Relaxed structures: P6/mmm YSi2(11-20) on Pmn21 Ag3PS4(100)

5 cells of YSi2(11-20) on 3 of Ag3PS4(100), with [1-100] along [010]; the film is strained by −2.1% and −2.7% in the plane and +2.8% along its normal. The learned potential PET-MAD placed the film on the substrate, for up to three pairs of terminations. DFT then relaxed up to 6 Å on each side of the interface, with the rest of the substrate held and the rest of the film rigid, and the same atoms of each slab alone.

The interface (54 Ag, 18 P, 72 S, 60 Si and 30 Y atoms), relaxed in r2SCAN+rVV10:
234
Lattice="0 6.8547 0 -19.4661 0 0 0 0 48" pbc="T T F"
S -17.16 4.721 6.719
S -10.672 4.721 6.719
S -4.183 4.721 6.719
Ag -16.828 2.482 7.333
Ag -10.339 2.482 7.333
Ag -3.85 2.482 7.333
S -14.209 5.432 8.051
S -7.72 5.432 8.051
S -1.231 5.432 8.051
P -16.23 5.496 8.341
P -9.741 5.496 8.341
P -3.252 5.496 8.341
S -17.081 0.536 8.6
S -10.592 0.536 8.6
S -4.103 0.536 8.6
Ag -13.18 0.552 9.02
Ag -6.692 0.552 9.02
Ag -0.203 0.552 9.02
S -16.779 4.559 10.123
S -10.29 4.559 10.123
S -3.801 4.559 10.123
Ag -15.918 2.122 10.182
Ag -9.43 2.122 10.182
Ag -2.941 2.122 10.182
Ag -19.328 4.883 10.292
Ag -12.839 4.883 10.292
Ag -6.35 4.883 10.292
S -13.479 2.406 10.607
S -6.99 2.406 10.607
S -0.501 2.406 10.607
P -19.299 1.339 12.26
S -17.26 1.321 12.26
P -12.811 1.339 12.26
S -10.771 1.321 12.26
P -6.322 1.339 12.26
S -4.282 1.321 12.26
Ag -16.243 5.852 12.26
Ag -9.754 5.852 12.26
Ag -3.265 5.852 12.26
S -13.677 6.331 12.26
S -7.188 6.331 12.26
S -0.699 6.331 12.26
S -13.446 2.363 13.935
S -6.957 2.363 13.935
S -0.468 2.363 13.935
Ag -19.129 4.81 13.947
Ag -12.64 4.81 13.947
Ag -6.152 4.81 13.947
Ag -15.885 2.045 14.352
Ag -9.396 2.045 14.352
Ag -2.907 2.045 14.352
S -16.69 4.492 14.364
S -10.201 4.492 14.364
S -3.712 4.492 14.364
S -16.921 0.523 16.039
S -10.432 0.523 16.039
S -3.943 0.523 16.039
Ag -12.999 1.003 16.039
Ag -6.51 1.003 16.039
Ag -0.021 1.003 16.039
P -16.055 5.516 16.039
S -14.015 5.534 16.039
P -9.566 5.516 16.039
S -7.527 5.534 16.039
P -3.078 5.516 16.039
S -1.038 5.534 16.039
Ag -15.885 2.045 17.726
Ag -9.396 2.045 17.726
Ag -2.907 2.045 17.726
S -16.69 4.492 17.714
S -10.201 4.492 17.714
S -3.712 4.492 17.714
S -13.446 2.363 18.142
S -6.957 2.363 18.142
S -0.468 2.363 18.142
Ag -19.129 4.81 18.131
Ag -12.64 4.81 18.131
Ag -6.152 4.81 18.131
P -19.299 1.339 19.817
S -17.26 1.321 19.817
P -12.811 1.339 19.817
S -10.771 1.321 19.817
P -6.322 1.339 19.817
S -4.282 1.321 19.817
Ag -16.243 5.852 19.817
Ag -9.754 5.852 19.817
Ag -3.265 5.852 19.817
S -13.677 6.331 19.817
S -7.188 6.331 19.817
S -0.699 6.331 19.817
S -13.446 2.363 21.492
S -6.957 2.363 21.492
S -0.468 2.363 21.492
Ag -19.129 4.81 21.504
Ag -12.64 4.81 21.504
Ag -6.152 4.81 21.504
Ag -15.885 2.045 21.909
Ag -9.396 2.045 21.909
Ag -2.907 2.045 21.909
S -16.69 4.492 21.921
S -10.201 4.492 21.921
S -3.712 4.492 21.921
Ag -12.905 0.668 23.304
Ag -6.299 0.662 23.259
Ag -19.292 0.789 23.408
S -10.371 0.507 23.603
S -1.001 5.425 23.649
P -16.044 5.46 23.65
P -9.576 5.474 23.607
P -3.041 5.505 23.612
S -16.762 0.545 23.715
S -3.807 0.569 23.662
S -14.004 5.313 23.696
S -7.535 5.386 23.66
Ag -9.293 2.087 25.305
S -10.302 4.431 25.263
S -3.722 4.595 25.339
S -13.37 2.113 25.394
S -6.808 2.103 25.356
S -16.738 4.492 25.354
Ag -2.893 2.176 25.468
S -0.357 2.253 25.47
Ag -15.912 2.03 25.684
Ag -6.255 4.622 25.736
Ag -12.782 4.666 25.912
Ag -19.228 4.806 25.873
Ag -9.015 5.747 26.933
Ag -3.084 6.515 26.949
P -12.687 1.293 27.139
S -10.626 0.927 27.195
Ag -16.275 6.219 27.201
P -19.423 1.468 27.328
P -6.316 1.464 27.251
S -6.745 6.299 27.613
S -13.66 6.375 27.562
S -0.638 6.394 27.604
S -4.327 1.734 27.653
S -17.375 1.547 27.793
S -7.38 2.776 28.482
S -12.821 2.869 28.491
S -0.656 2.867 28.703
Y -10.145 2.457 29.408
Ag -17.882 5.91 29.983
Ag -13.572 5.948 30.122
Ag -6.513 5.973 30.189
Si -15.793 4.662 30.555
Y -17.951 2.468 30.672
Si -15.797 0.293 30.832
Si -8.752 4.719 30.835
Si -4.284 4.729 30.82
Si -0.515 0.233 30.899
Si -11.446 0.304 30.948
Si -8.741 0.299 30.917
Si -4.286 0.262 30.874
Si -11.394 4.719 30.876
Si -0.528 4.76 30.911
Y -2.341 2.481 31.014
Y -13.811 2.474 31.06
Y -6.384 2.505 31.064
Si -15.963 3.68 32.764
Si -15.945 1.346 32.935
Si -0.325 1.334 32.943
Si -4.323 3.648 32.931
Si -0.345 3.633 32.929
Si -11.946 3.672 32.935
Si -8.272 3.676 32.937
Si -11.966 1.322 33.011
Si -8.259 1.317 32.993
Si -4.323 1.326 32.972
Y -2.352 5.909 32.999
Y -17.874 5.902 33.063
Y -14.015 5.887 33.125
Y -6.221 5.899 33.178
Y -10.101 5.903 33.297
Si -15.952 0.158 35.013
Si -4.259 0.183 35.035
Si -0.38 0.191 35.035
Y -17.894 2.469 35.029
Y -2.312 2.466 35.019
Si -15.96 4.682 34.967
Si -4.258 4.733 35.031
Si -0.387 4.738 35.037
Si -12.088 0.185 35.066
Si -8.143 0.202 35.065
Y -14.027 2.458 35.118
Y -10.111 2.476 35.104
Y -6.198 2.461 35.14
Si -12.087 4.703 35.052
Si -8.132 4.713 35.064
Si -15.945 1.307 37.095
Si -12.052 1.307 37.095
Si -8.159 1.307 37.095
Si -4.266 1.307 37.095
Si -0.373 1.307 37.095
Si -15.95 3.61 37.097
Si -12.056 3.61 37.097
Si -8.163 3.61 37.097
Si -4.27 3.61 37.097
Si -0.377 3.61 37.097
Y -17.896 5.885 37.075
Y -14.002 5.885 37.075
Y -10.109 5.885 37.075
Y -6.216 5.885 37.075
Y -2.323 5.885 37.075
Si -15.952 0.214 39.156
Si -12.059 0.214 39.156
Si -8.165 0.214 39.156
Si -4.272 0.214 39.156
Si -0.379 0.214 39.156
Y -17.897 2.461 39.156
Y -14.004 2.461 39.156
Y -10.111 2.461 39.156
Y -6.217 2.461 39.156
Y -2.324 2.461 39.156
Si -15.951 4.707 39.159
Si -12.057 4.707 39.159
Si -8.164 4.707 39.159
Si -4.271 4.707 39.159
Si -0.378 4.707 39.159
Y -17.898 5.893 41.014
Y -14.005 5.893 41.014
Y -10.112 5.893 41.014
Y -6.219 5.893 41.014
Y -2.325 5.893 41.014
Si -15.951 1.274 41.268
Si -12.058 1.274 41.268
Si -8.165 1.274 41.268
Si -4.272 1.274 41.268
Si -0.378 1.274 41.268
Si -15.95 3.653 41.271
Si -12.056 3.653 41.271
Si -8.163 3.653 41.271
Si -4.27 3.653 41.271
Si -0.377 3.653 41.271

The strained slab of P6/mmm YSi2(11-20) alone (60 Si and 30 Y atoms), relaxed in r2SCAN+rVV10:
90
Lattice="0 6.8547 0 -19.4661 0 0 0 0 24" pbc="T T F"
Si -15.955 0.232 6.841
Si -12.062 0.232 6.841
Si -8.168 0.232 6.841
Si -4.275 0.232 6.841
Si -0.382 0.232 6.841
Si -15.954 4.722 6.841
Si -12.061 4.722 6.841
Si -8.168 4.722 6.841
Si -4.275 4.722 6.841
Si -0.382 4.722 6.841
Y -17.901 2.477 7.096
Y -14.008 2.477 7.096
Y -10.115 2.477 7.096
Y -6.221 2.477 7.096
Y -2.328 2.477 7.095
Si -15.954 1.306 8.938
Si -12.061 1.306 8.938
Si -8.168 1.306 8.938
Si -4.274 1.306 8.938
Si -0.381 1.306 8.938
Si -15.954 3.646 8.937
Si -12.061 3.646 8.937
Si -8.168 3.646 8.937
Si -4.275 3.646 8.937
Si -0.382 3.646 8.937
Y -17.901 5.903 8.944
Y -14.008 5.903 8.944
Y -10.114 5.903 8.944
Y -6.221 5.903 8.944
Y -2.328 5.903 8.944
Si -15.955 0.188 10.983
Si -12.062 0.188 10.983
Si -8.168 0.188 10.983
Si -4.275 0.188 10.983
Si -0.382 0.188 10.983
Y -17.9 2.472 10.997
Y -14.007 2.472 10.997
Y -10.114 2.471 10.997
Y -6.22 2.472 10.997
Y -2.327 2.472 10.997
Si -15.953 4.755 10.986
Si -12.06 4.755 10.986
Si -8.167 4.755 10.986
Si -4.274 4.755 10.986
Si -0.38 4.755 10.986
Si -15.95 1.317 13.026
Si -12.057 1.317 13.026
Si -8.164 1.317 13.026
Si -4.271 1.317 13.026
Si -0.377 1.317 13.026
Si -15.954 3.62 13.028
Si -12.061 3.62 13.028
Si -8.168 3.62 13.028
Si -4.275 3.62 13.028
Si -0.382 3.62 13.028
Y -17.9 5.895 13.005
Y -14.007 5.895 13.005
Y -10.114 5.895 13.005
Y -6.221 5.895 13.005
Y -2.328 5.895 13.005
Si -15.957 0.225 15.086
Si -12.063 0.225 15.086
Si -8.17 0.225 15.086
Si -4.277 0.225 15.086
Si -0.384 0.225 15.086
Y -17.902 2.471 15.086
Y -14.009 2.471 15.086
Y -10.115 2.471 15.086
Y -6.222 2.471 15.086
Y -2.329 2.471 15.086
Si -15.956 4.717 15.089
Si -12.062 4.717 15.089
Si -8.169 4.717 15.089
Si -4.276 4.717 15.089
Si -0.383 4.717 15.089
Y -17.903 5.903 16.944
Y -14.01 5.903 16.944
Y -10.117 5.903 16.944
Y -6.223 5.903 16.944
Y -2.33 5.903 16.944
Si -15.956 1.284 17.198
Si -12.063 1.284 17.198
Si -8.17 1.284 17.198
Si -4.276 1.284 17.198
Si -0.383 1.284 17.198
Si -15.954 3.663 17.201
Si -12.061 3.663 17.201
Si -8.168 3.663 17.201
Si -4.275 3.663 17.201
Si -0.382 3.663 17.201
